Relaxed structures from a DFT study of the reaction CH3* + H* → CH2* + H2(g) (elimination from an adsorbed fragment; the group's H leaves with the other site's H) at two neighbouring top atoms (C-CH3 and C-H) on otherwise H-covered 4H-SiC(000-1)

They can include metastable forms, forms that only their symmetry keeps from distorting, and reference structures, such as a clean host or a free molecule. Many lattices were held, and may come from another functional. Learned potentials proposed many of the starting structures, and made any amorphous part.

A slab (49 C, 26 H and 48 Si atoms), relaxed in r2SCAN+rVV10 with the first 36 atoms held:
123
Lattice="10.6518 0 0 -5.3259 9.2247 0 0 0 25" pbc="T T F"
H 3.551 0 6
H 8.877 0 6
H 0.888 1.538 6
H 6.213 1.538 6
H -1.775 3.075 6
H 3.551 3.075 6
H 0.888 4.612 6
H 6.213 4.612 6
H -1.775 6.15 6
H 3.551 6.15 6
H -4.438 7.687 6
H 0.888 7.687 6
Si 3.551 0 7.49
Si 8.877 0 7.49
Si 0.888 1.538 7.49
Si 6.213 1.538 7.49
Si -1.775 3.075 7.49
Si 3.551 3.075 7.49
Si 0.888 4.612 7.49
Si 6.213 4.612 7.49
Si -1.775 6.15 7.49
Si 3.551 6.15 7.49
Si -4.438 7.687 7.49
Si 0.888 7.687 7.49
C 0 0 8.117
C 5.326 0 8.117
C 2.663 1.538 8.117
C 7.989 1.538 8.117
C 0 3.075 8.117
C 5.326 3.075 8.117
C -2.663 4.612 8.117
C 2.663 4.612 8.117
C 0 6.15 8.117
C 5.326 6.15 8.117
C -2.663 7.687 8.117
C 2.663 7.687 8.117
Si 0 0 10.006
Si 5.326 0 10.007
Si 2.663 1.538 10.007
Si 7.989 1.537 10.007
Si 0 3.075 10.007
Si 5.326 3.075 10.007
Si -2.663 4.612 10.006
Si 2.663 4.612 10.006
Si 0 6.15 10.007
Si 5.326 6.15 10.007
Si -2.663 7.688 10.007
Si 2.663 7.687 10.007
C 3.551 0.001 10.641
C 8.876 0 10.64
C 0.888 1.538 10.641
C 6.213 1.537 10.641
C -1.776 3.075 10.64
C 3.551 3.075 10.64
C 0.888 4.612 10.641
C 6.213 4.612 10.641
C -1.775 6.15 10.64
C 3.551 6.149 10.641
C -4.438 7.688 10.64
C 0.888 7.687 10.64
Si 3.55 0.001 12.524
Si 8.876 0 12.522
Si 0.888 1.537 12.524
Si 6.213 1.538 12.524
Si -1.775 3.075 12.523
Si 3.551 3.075 12.523
Si 0.888 4.612 12.524
Si 6.213 4.612 12.524
Si -1.775 6.15 12.522
Si 3.55 6.149 12.524
Si -4.438 7.687 12.523
Si 0.888 7.687 12.523
C 1.775 0 13.153
C 7.101 0 13.151
C -0.888 1.538 13.151
C 4.437 1.54 13.155
C 1.778 3.075 13.155
C 7.101 3.075 13.153
C -0.888 4.612 13.151
C 4.437 4.61 13.155
C -3.551 6.15 13.151
C 1.775 6.15 13.153
C -0.888 7.687 13.151
C 4.438 7.687 13.151
Si 1.775 -0.001 15.044
Si 7.101 0 15.041
Si -0.887 1.538 15.04
Si 4.435 1.544 15.045
Si 1.781 3.075 15.044
Si 7.102 3.075 15.044
Si -0.887 4.612 15.04
Si 4.435 4.607 15.044
Si 7.1 6.149 15.04
Si 1.775 6.15 15.044
Si -0.888 7.688 15.04
Si 4.438 7.686 15.04
C 3.55 0 15.638
C 8.876 0 15.635
C 0.887 1.537 15.638
C 6.214 1.537 15.638
C -1.774 3.075 15.637
C 0.887 4.612 15.638
C 6.214 4.613 15.638
C -1.776 6.15 15.635
C 3.551 6.15 15.638
C 0.887 7.688 15.637
C 6.213 7.686 15.637
C 3.55 3.075 15.697
H 8.877 0 16.738
H 0.873 1.533 16.74
H 6.225 1.527 16.741
H -1.772 3.075 16.74
H 0.873 4.616 16.74
H 6.224 4.623 16.74
H -1.776 6.15 16.738
H 3.555 6.164 16.74
H 0.886 7.689 16.74
H 6.212 7.685 16.74
H -1.772 9.208 16.741
C 3.549 3.078 17.244
H 3.046 2.195 17.657
H 4.565 3.088 17.657
H 3.033 3.956 17.652

A slab (49 C, 26 H and 48 Si atoms), relaxed in r2SCAN+rVV10 with the first 36 atoms held:
123
Lattice="10.6518 0 0 -5.3259 9.2247 0 0 0 25" pbc="T T F"
H 3.551 0 6
H 8.877 0 6
H 0.888 1.538 6
H 6.213 1.538 6
H -1.775 3.075 6
H 3.551 3.075 6
H 0.888 4.612 6
H 6.213 4.612 6
H -1.775 6.15 6
H 3.551 6.15 6
H -4.438 7.687 6
H 0.888 7.687 6
Si 3.551 0 7.49
Si 8.877 0 7.49
Si 0.888 1.538 7.49
Si 6.213 1.538 7.49
Si -1.775 3.075 7.49
Si 3.551 3.075 7.49
Si 0.888 4.612 7.49
Si 6.213 4.612 7.49
Si -1.775 6.15 7.49
Si 3.551 6.15 7.49
Si -4.438 7.687 7.49
Si 0.888 7.687 7.49
C 0 0 8.117
C 5.326 0 8.117
C 2.663 1.538 8.117
C 7.989 1.538 8.117
C 0 3.075 8.117
C 5.326 3.075 8.117
C -2.663 4.612 8.117
C 2.663 4.612 8.117
C 0 6.15 8.117
C 5.326 6.15 8.117
C -2.663 7.687 8.117
C 2.663 7.687 8.117
Si 0 0 10.007
Si 5.325 0 10.007
Si 2.663 1.537 10.008
Si 7.99 1.537 10.006
Si 0 3.075 10.007
Si 5.326 3.075 10.006
Si -2.663 4.612 10.006
Si 2.663 4.613 10.006
Si 0 6.15 10.007
Si 5.326 6.15 10.007
Si -2.662 7.688 10.008
Si 2.664 7.687 10.007
C 3.551 0.001 10.644
C 8.877 0 10.64
C 0.888 1.538 10.641
C 6.215 1.537 10.638
C -1.775 3.075 10.64
C 3.55 3.075 10.639
C 0.888 4.612 10.64
C 6.213 4.612 10.641
C -1.776 6.149 10.639
C 3.551 6.149 10.641
C -4.438 7.687 10.64
C 0.888 7.687 10.639
Si 3.551 0 12.532
Si 8.877 0 12.523
Si 0.885 1.538 12.524
Si 6.218 1.539 12.521
Si -1.775 3.075 12.523
Si 3.551 3.077 12.521
Si 0.888 4.613 12.523
Si 6.214 4.612 12.524
Si -1.776 6.147 12.522
Si 3.55 6.15 12.524
Si 0.89 7.686 12.521
Si 6.211 7.686 12.524
C 1.769 0.001 13.15
C 4.445 1.546 13.146
C -0.884 7.681 13.144
C 7.101 0 13.151
C 9.763 1.538 13.153
C 1.778 3.076 13.154
C 7.103 3.076 13.153
C -0.887 4.611 13.152
C 4.437 4.612 13.154
C -3.551 6.15 13.153
C 1.776 6.149 13.153
C 4.437 7.686 13.154
Si 4.447 1.545 15.045
Si 9.761 1.537 15.044
Si 1.77 3.073 15.04
Si 7.102 3.076 15.043
Si -0.889 4.61 15.042
Si 4.438 4.616 15.042
Si 1.774 6.149 15.044
Si 7.099 6.15 15.044
Si -0.885 7.678 15.047
Si 4.435 7.685 15.045
Si 1.773 9.223 15.041
Si 1.761 0.002 15.057
C 3.549 0.003 15.499
C 0.88 1.542 15.642
C 6.218 1.538 15.641
C 8.875 3.075 15.638
C 0.886 4.612 15.638
C 6.21 4.611 15.637
C -1.778 6.145 15.64
C 3.548 6.147 15.639
C 0.888 7.686 15.64
C 6.209 7.684 15.644
C 3.547 9.223 15.637
C 3.542 3.063 15.696
H 0.886 1.548 16.744
H 6.232 1.525 16.742
H -1.776 3.076 16.741
H 0.873 4.617 16.741
H 6.206 4.613 16.74
H -1.778 6.145 16.742
H 3.552 6.142 16.742
H 0.89 7.688 16.742
H 6.207 7.679 16.746
H 3.546 9.224 16.74
C 3.571 3.06 17.166
H 4.427 2.686 17.723
H 2.776 3.508 17.759
H -1.627 8.593 18.209
H -1.566 8.254 18.873

A slab (49 C, 24 H and 48 Si atoms), relaxed in r2SCAN+rVV10 with the first 36 atoms held:
121
Lattice="10.6518 0 0 -5.3259 9.2247 0 0 0 25" pbc="T T F"
H 3.551 0 6
H 8.877 0 6
H 0.888 1.538 6
H 6.213 1.538 6
H -1.775 3.075 6
H 3.551 3.075 6
H 0.888 4.612 6
H 6.213 4.612 6
H -1.775 6.15 6
H 3.551 6.15 6
H -4.438 7.687 6
H 0.888 7.687 6
Si 3.551 0 7.49
Si 8.877 0 7.49
Si 0.888 1.538 7.49
Si 6.213 1.538 7.49
Si -1.775 3.075 7.49
Si 3.551 3.075 7.49
Si 0.888 4.612 7.49
Si 6.213 4.612 7.49
Si -1.775 6.15 7.49
Si 3.551 6.15 7.49
Si -4.438 7.687 7.49
Si 0.888 7.687 7.49
C 0 0 8.117
C 5.326 0 8.117
C 2.663 1.538 8.117
C 7.989 1.538 8.117
C 0 3.075 8.117
C 5.326 3.075 8.117
C -2.663 4.612 8.117
C 2.663 4.612 8.117
C 0 6.15 8.117
C 5.326 6.15 8.117
C -2.663 7.687 8.117
C 2.663 7.687 8.117
Si 0 0 10.006
Si 5.325 0 10.007
Si 2.663 1.536 10.008
Si 7.99 1.537 10.006
Si 0 3.075 10.007
Si 5.326 3.075 10.006
Si -2.663 4.612 10.006
Si 2.663 4.613 10.006
Si 0 6.15 10.007
Si 5.326 6.15 10.007
Si -2.662 7.688 10.008
Si 2.664 7.687 10.007
C 3.551 0 10.645
C 8.877 0 10.64
C 0.888 1.538 10.641
C 6.215 1.537 10.638
C -1.775 3.075 10.64
C 3.551 3.075 10.639
C 0.888 4.612 10.641
C 6.213 4.612 10.641
C -1.776 6.149 10.639
C 3.551 6.149 10.641
C -4.438 7.687 10.64
C 0.888 7.687 10.639
Si 3.55 0 12.532
Si 8.876 -0.001 12.523
Si 0.885 1.538 12.524
Si 6.218 1.539 12.52
Si -1.775 3.074 12.523
Si 3.551 3.077 12.521
Si 0.888 4.613 12.524
Si 6.214 4.612 12.524
Si -1.776 6.146 12.522
Si 3.55 6.15 12.524
Si 0.89 7.686 12.521
Si 6.211 7.686 12.524
C 4.445 1.545 13.146
C -0.884 7.681 13.145
C 1.768 0 13.15
C 7.101 -0.001 13.15
C 9.762 1.537 13.153
C 1.778 3.075 13.154
C 7.102 3.075 13.153
C -0.888 4.61 13.152
C 4.437 4.611 13.154
C -3.551 6.15 13.153
C 1.776 6.149 13.153
C 4.437 7.686 13.153
Si 4.446 1.544 15.045
Si 9.76 1.537 15.043
Si 1.77 3.072 15.041
Si 7.102 3.076 15.043
Si -0.889 4.61 15.042
Si 4.437 4.615 15.043
Si 1.774 6.148 15.044
Si 7.099 6.15 15.044
Si -0.886 7.679 15.049
Si 4.435 7.685 15.044
Si 1.772 9.223 15.04
Si 1.762 0.001 15.058
C 3.548 0.003 15.504
C 0.88 1.541 15.642
C 6.217 1.538 15.64
C 8.875 3.075 15.639
C 0.886 4.611 15.638
C 6.21 4.611 15.637
C -1.778 6.145 15.641
C 3.548 6.147 15.639
C 0.888 7.686 15.64
C 6.208 7.684 15.644
C 3.547 9.223 15.636
C 3.542 3.063 15.696
H 0.884 1.547 16.744
H 6.231 1.525 16.741
H -1.775 3.075 16.741
H 0.873 4.616 16.74
H 6.206 4.612 16.74
H -1.778 6.143 16.743
H 3.552 6.143 16.742
H 0.891 7.69 16.743
H 6.206 7.679 16.746
H 3.545 9.223 16.739
C 3.571 3.057 17.167
H 4.412 2.653 17.724
H 2.781 3.515 17.759

A slab (49 C, 24 H and 48 Si atoms), relaxed in r2SCAN+rVV10 with the first 36 atoms held:
121
Lattice="10.6518 0 0 -5.3259 9.2247 0 0 0 25" pbc="T T F"
H 3.551 0 6
H 8.877 0 6
H 0.888 1.538 6
H 6.213 1.538 6
H -1.775 3.075 6
H 3.551 3.075 6
H 0.888 4.612 6
H 6.213 4.612 6
H -1.775 6.15 6
H 3.551 6.15 6
H -4.438 7.687 6
H 0.888 7.687 6
Si 3.551 0 7.49
Si 8.877 0 7.49
Si 0.888 1.538 7.49
Si 6.213 1.538 7.49
Si -1.775 3.075 7.49
Si 3.551 3.075 7.49
Si 0.888 4.612 7.49
Si 6.213 4.612 7.49
Si -1.775 6.15 7.49
Si 3.551 6.15 7.49
Si -4.438 7.687 7.49
Si 0.888 7.687 7.49
C 0 0 8.117
C 5.326 0 8.117
C 2.663 1.538 8.117
C 7.989 1.538 8.117
C 0 3.075 8.117
C 5.326 3.075 8.117
C -2.663 4.612 8.117
C 2.663 4.612 8.117
C 0 6.15 8.117
C 5.326 6.15 8.117
C -2.663 7.687 8.117
C 2.663 7.687 8.117
Si 5.324 0 10.009
Si 2.663 1.536 10.01
Si 7.99 1.537 10.006
Si 0 3.074 10.006
Si 5.326 3.075 10.007
Si -2.662 4.613 10.006
Si 2.663 4.612 10.006
Si -0.002 6.151 10.006
Si 5.327 6.151 10.007
Si -2.662 7.69 10.011
Si 2.662 7.687 10.006
Si -5.325 9.223 10.005
C 0.887 1.537 10.639
C 6.213 1.538 10.64
C -1.775 3.075 10.639
C 3.55 3.075 10.644
C 0.887 4.612 10.637
C 6.213 4.612 10.64
C -1.776 6.149 10.64
C 3.552 6.148 10.641
C -4.438 7.687 10.642
C 0.887 7.687 10.638
C 3.551 9.223 10.637
C 3.552 0.004 10.653
Si 0.885 1.523 12.522
Si 6.221 1.544 12.522
Si -1.772 3.075 12.52
Si 3.55 3.077 12.525
Si 0.884 4.614 12.518
Si 6.22 4.615 12.52
Si -1.772 6.153 12.526
Si 3.549 6.152 12.523
Si -4.437 7.692 12.528
Si 0.879 7.683 12.522
Si 3.55 9.221 12.518
Si -1.784 9.218 12.55
C 9.76 1.534 13.148
C 1.771 3.071 13.145
C 1.776 6.146 13.149
C 1.775 9.222 13.143
C 4.449 1.558 13.168
C 7.106 3.079 13.15
C -0.888 4.61 13.15
C 4.441 4.611 13.157
C -3.55 6.149 13.154
C -0.884 7.679 13.158
C 4.437 7.685 13.152
C -3.563 9.224 13.166
Si 9.762 1.527 15.035
Si 1.715 3.062 15.017
Si 7.11 3.068 15.036
Si -0.898 4.617 15.039
Si 4.471 4.63 15.033
Si -3.544 6.155 15.045
Si 1.767 6.151 15.037
Si 4.448 7.685 15.041
Si 1.782 9.207 15.028
Si 4.469 1.385 15.051
Si -0.914 7.718 15.084
Si -3.505 9.217 15.089
C 0.878 1.528 15.644
C 6.228 1.529 15.629
C 8.88 3.067 15.635
C 0.879 4.613 15.631
C 6.224 4.602 15.645
C -1.778 6.145 15.644
C 3.548 6.14 15.635
C 0.888 7.684 15.637
C 6.213 7.68 15.645
C 3.55 9.216 15.634
C 3.477 3.151 15.707
C -1.78 9.218 15.664
H 0.844 1.546 16.745
H 6.256 1.486 16.728
H -1.771 3.068 16.738
H 0.888 4.598 16.734
H 6.236 4.618 16.747
H -1.786 6.145 16.746
H 3.551 6.133 16.738
H 0.899 7.698 16.739
H 6.218 7.67 16.748
H 3.545 9.219 16.737
C 3.663 2.635 16.969
H 2.904 2.05 17.483
H 4.584 2.793 17.532

A slab (49 C, 24 H and 48 Si atoms), relaxed in r2SCAN+rVV10 with the first 36 atoms held:
121
Lattice="10.6518 0 0 -5.3259 9.2247 0 0 0 25" pbc="T T F"
H 3.551 0 6
H 8.877 0 6
H 0.888 1.538 6
H 6.213 1.538 6
H -1.775 3.075 6
H 3.551 3.075 6
H 0.888 4.612 6
H 6.213 4.612 6
H -1.775 6.15 6
H 3.551 6.15 6
H -4.438 7.687 6
H 0.888 7.687 6
Si 3.551 0 7.49
Si 8.877 0 7.49
Si 0.888 1.538 7.49
Si 6.213 1.538 7.49
Si -1.775 3.075 7.49
Si 3.551 3.075 7.49
Si 0.888 4.612 7.49
Si 6.213 4.612 7.49
Si -1.775 6.15 7.49
Si 3.551 6.15 7.49
Si -4.438 7.687 7.49
Si 0.888 7.687 7.49
C 0 0 8.117
C 5.326 0 8.117
C 2.663 1.538 8.117
C 7.989 1.538 8.117
C 0 3.075 8.117
C 5.326 3.075 8.117
C -2.663 4.612 8.117
C 2.663 4.612 8.117
C 0 6.15 8.117
C 5.326 6.15 8.117
C -2.663 7.687 8.117
C 2.663 7.687 8.117
Si 2.663 1.537 10.004
Si 8.002 1.538 9.996
Si 0.003 3.078 10.006
Si 5.327 3.078 10.002
Si -2.666 4.617 10.018
Si 2.66 4.616 10.005
Si 5.321 6.149 10.014
Si -0.005 6.151 10.014
Si -2.666 7.683 10.006
Si 2.66 7.682 10.018
Si -5.323 9.221 10.005
Si 0.002 9.222 10.002
C 0.888 1.537 10.635
C 6.232 1.537 10.606
C -1.771 3.08 10.636
C 3.548 3.084 10.626
C 0.887 4.616 10.646
C 6.213 7.684 10.646
C -1.778 9.216 10.626
C 3.555 9.22 10.635
C 6.205 4.614 10.656
C 3.55 6.142 10.664
C -1.776 6.157 10.664
C 0.878 7.685 10.656
Si 0.883 1.537 12.516
Si 6.249 1.537 12.466
Si -1.77 3.085 12.516
Si 3.545 3.083 12.501
Si 0.888 4.616 12.533
Si 6.2 4.61 12.549
Si 0.874 7.689 12.549
Si 6.213 7.684 12.533
Si -1.78 9.216 12.501
Si 3.556 9.214 12.516
Si 3.548 6.133 12.562
Si -1.778 6.166 12.563
C 4.47 1.537 13.002
C 1.774 0.004 13.146
C 9.756 1.537 13.134
C 1.774 3.07 13.146
C 7.11 3.078 13.132
C 1.784 9.221 13.131
C -0.885 4.621 13.169
C 4.423 4.579 13.232
C 7.094 6.146 13.179
C 1.769 6.152 13.179
C -0.903 7.72 13.233
C 4.441 7.677 13.168
Si 4.5 1.537 14.808
Si 1.776 0.037 15.04
Si 9.742 1.537 15.017
Si 1.776 3.037 15.04
Si 7.118 3.079 15.016
Si 1.792 9.22 15.015
Si -0.876 4.632 15.062
Si 1.772 6.147 15.072
Si 7.098 6.151 15.072
Si 4.45 7.667 15.061
Si 4.419 4.512 15.188
Si -0.907 7.787 15.188
C 6.231 1.537 15.538
C 0.833 1.537 15.619
C -1.775 3.084 15.63
C 3.551 9.214 15.629
C 3.534 0.235 15.69
C 3.534 2.839 15.69
C 0.907 4.595 15.651
C 6.225 4.59 15.679
C 3.55 6.117 15.69
C -1.775 6.182 15.69
C -4.419 7.703 15.65
C 0.899 7.709 15.679
H 6.162 1.536 16.633
H 8.861 0.012 16.731
H 0.783 1.536 16.718
H 8.863 3.061 16.733
C 3.537 1.536 16.751
H 0.912 4.582 16.753
H 6.305 4.559 16.779
H -1.809 6.122 16.792
H 3.517 6.178 16.792
H -4.414 7.717 16.753
H 0.98 7.741 16.779
H 2.644 1.537 17.372
H 4.401 1.536 17.414

A slab (49 C, 24 H and 48 Si atoms), relaxed in r2SCAN+rVV10 with the first 36 atoms held:
121
Lattice="10.6518 0 0 -5.3259 9.2247 0 0 0 25" pbc="T T F"
H 3.551 0 6
H 8.877 0 6
H 0.888 1.538 6
H 6.213 1.538 6
H -1.775 3.075 6
H 3.551 3.075 6
H 0.888 4.612 6
H 6.213 4.612 6
H -1.775 6.15 6
H 3.551 6.15 6
H -4.438 7.687 6
H 0.888 7.687 6
Si 3.551 0 7.49
Si 8.877 0 7.49
Si 0.888 1.538 7.49
Si 6.213 1.538 7.49
Si -1.775 3.075 7.49
Si 3.551 3.075 7.49
Si 0.888 4.612 7.49
Si 6.213 4.612 7.49
Si -1.775 6.15 7.49
Si 3.551 6.15 7.49
Si -4.438 7.687 7.49
Si 0.888 7.687 7.49
C 0 0 8.117
C 5.326 0 8.117
C 2.663 1.538 8.117
C 7.989 1.538 8.117
C 0 3.075 8.117
C 5.326 3.075 8.117
C -2.663 4.612 8.117
C 2.663 4.612 8.117
C 0 6.15 8.117
C 5.326 6.15 8.117
C -2.663 7.687 8.117
C 2.663 7.687 8.117
Si 0 0 10.006
Si 5.325 -0.001 10.008
Si 2.663 1.536 10.008
Si 7.989 1.537 10.006
Si 0 3.075 10.007
Si 5.326 3.074 10.007
Si -2.663 4.612 10.006
Si 2.663 4.612 10.006
Si 0 6.15 10.007
Si 5.326 6.149 10.007
Si -2.662 7.688 10.008
Si 2.663 7.687 10.007
C 3.551 -0.001 10.645
C 8.877 0 10.64
C 0.887 1.538 10.64
C 6.214 1.537 10.64
C -1.776 3.074 10.64
C 3.55 3.075 10.639
C 0.888 4.612 10.641
C 6.213 4.612 10.641
C -1.776 6.148 10.64
C 3.55 6.149 10.64
C -4.439 7.686 10.639
C 0.888 7.687 10.64
Si 8.876 -0.001 12.523
Si 0.885 1.537 12.523
Si 6.217 1.538 12.523
Si -1.776 3.074 12.523
Si 3.551 3.077 12.52
Si 0.888 4.613 12.525
Si 6.214 4.611 12.525
Si -1.775 6.146 12.523
Si 3.549 6.15 12.523
Si 0.889 7.685 12.523
Si 6.211 7.685 12.523
Si -1.776 9.223 12.534
C 4.441 1.545 13.145
C -0.884 7.679 13.148
C -3.559 9.224 13.147
C 9.762 1.537 13.152
C 1.778 3.074 13.153
C 7.102 3.075 13.154
C -0.887 4.609 13.153
C 4.436 4.611 13.154
C -3.551 6.149 13.153
C 1.776 6.148 13.154
C 4.437 7.686 13.152
C 1.775 9.224 13.153
Si 4.447 1.543 15.045
Si 9.763 1.536 15.042
Si 1.773 3.07 15.042
Si 7.102 3.074 15.045
Si -0.886 4.607 15.043
Si 4.439 4.616 15.042
Si -3.55 6.148 15.045
Si 1.776 6.148 15.045
Si 4.438 7.685 15.042
Si 1.774 9.223 15.044
Si -0.883 7.675 15.053
Si -3.562 9.223 15.052
C 3.551 -0.001 15.498
C 0.885 1.538 15.641
C 6.218 1.536 15.641
C -1.775 3.073 15.639
C 0.891 4.608 15.637
C 6.212 4.61 15.637
C -1.775 6.142 15.642
C 3.55 6.149 15.64
C 0.891 7.684 15.643
C 6.21 7.682 15.642
C 3.55 9.222 15.636
C 3.561 3.071 15.699
H 0.886 1.544 16.743
H 6.214 1.539 16.743
H -1.774 3.073 16.742
H 0.888 4.604 16.74
H 6.204 4.607 16.74
H -1.778 6.139 16.745
H 3.555 6.166 16.742
H 0.893 7.687 16.745
H 6.208 7.68 16.744
H 3.551 9.222 16.739
C 3.519 3.067 17.171
H 3.609 2.146 17.742
H 3.314 3.973 17.736
